Computed properties of Fe6GaIn (P4/mmm)

This crystal was built from Fe6GaAl (P4/mmm; itself a constructed crystal) by replacing Al by In.

r2SCAN: meta-GGA DFT (our DFT code), gave the structure
HSE06: hybrid DFT (our DFT code), relaxed for itself
PBEsol: plane-wave DFT (our DFT code), relaxed for itself

Computing times, on virtual CPUs of a shared AMD EPYC server
Method | k-points | One run
r2SCAN (our DFT code) | 11×11×6 | 2.5 min on 1 CPU
PBEsol (our DFT code) | 11×11×6 | 86 s on 1 CPU
r2SCAN+SOC (VASP) | 11×11×6 | not given
r2SCAN (our DFT code, second run) | 11×11×6 | 68 s on 1 CPU
rMS-RPBEl (VASP) | 11×11×6 | not given
HSE12s (our DFT code) | 9×9×5 | 45 s on 16 CPUs
HSE06 (our DFT code) | 9×9×5 | 39 s on 16 CPUs
PBEsol+DMFT (w2dynamics) | 12×12×6 | not given
One run is the wall time to compute the 8-atom cell from scratch, at fixed geometry with those k-points, plus any analysis of its bands, orbitals and charges, which differs between methods. DMFT's k-points and times are for primitive cells, which can have fewer atoms, and one run covers its bands and all the iterations of its loop.

r2SCAN tends to overstate a metal's moments. HSE06 tends to make a metal's bands too wide and its moments too large, so a GGA is often nearer to measurement. The density of states is a broadened average over interpolated bands, and can be 20% or more from the value at the Fermi level itself. Bulk Fe6GaIn was computed with parallel spins. At its relaxed geometry under PBEsol, the lower of two antiparallel starts ends about 75 meV per magnetic atom higher, and no other order was tried.

Property | Method and value
Formation energy (eV/atom) | r2SCAN gives 0.016, HSE06 gives −0.013, PBEsol gives 0.020
Spin moment per atom (μB) | r2SCAN gives 1.88, HSE06 gives 2.14, PBEsol gives 1.74
Volume per atom (Å³) | r2SCAN gives 12.97, HSE06 gives 13.76, PBEsol gives 12.43
Bulk modulus (GPa) | r2SCAN gives 140, PBEsol gives 182
Density of states at E_F (states/eV per atom) | r2SCAN gives 0.52, HSE06 gives 0.38, PBEsol gives 0.46

It has no band gap in r2SCAN, and the states at the Fermi level are mainly Fe d. It has none in HSE12s or HSE06 either. Dynamical mean-field theory (PBEsol+DMFT in w2dynamics; U = 6.6 eV and J = 0.82 eV on Fe d) describes the paramagnet at 600 K. Such results depend on U and J. The paramagnet is a bad metal, in which d electrons of Fe scatter too strongly to form quasiparticles, so it has no mass enhancement. It has unscreened d moments of up to 2.1 μB.

At 0 K, PBEsol finds no imaginary vibration at the zone centre, though the machine-learned potential SevenNet-0 finds a vibration that is very soft or unstable.

data_Fe6GaIn
_symmetry_space_group_name_H-M 'P4/mmm'
_symmetry_Int_Tables_number 123
_cell_length_a 3.763
_cell_length_b 3.763
_cell_length_c 7.327
_cell_angle_alpha 90
_cell_angle_beta 90
_cell_angle_gamma 90
loop_
_atom_site_label
_atom_site_fract_x
_atom_site_fract_y
_atom_site_fract_z
In1 0.5 0.5 0.5
Fe1 0 0 0
Fe2 0 0 0.5
Fe3 0 0.5 0.2366
Ga1 0.5 0.5 0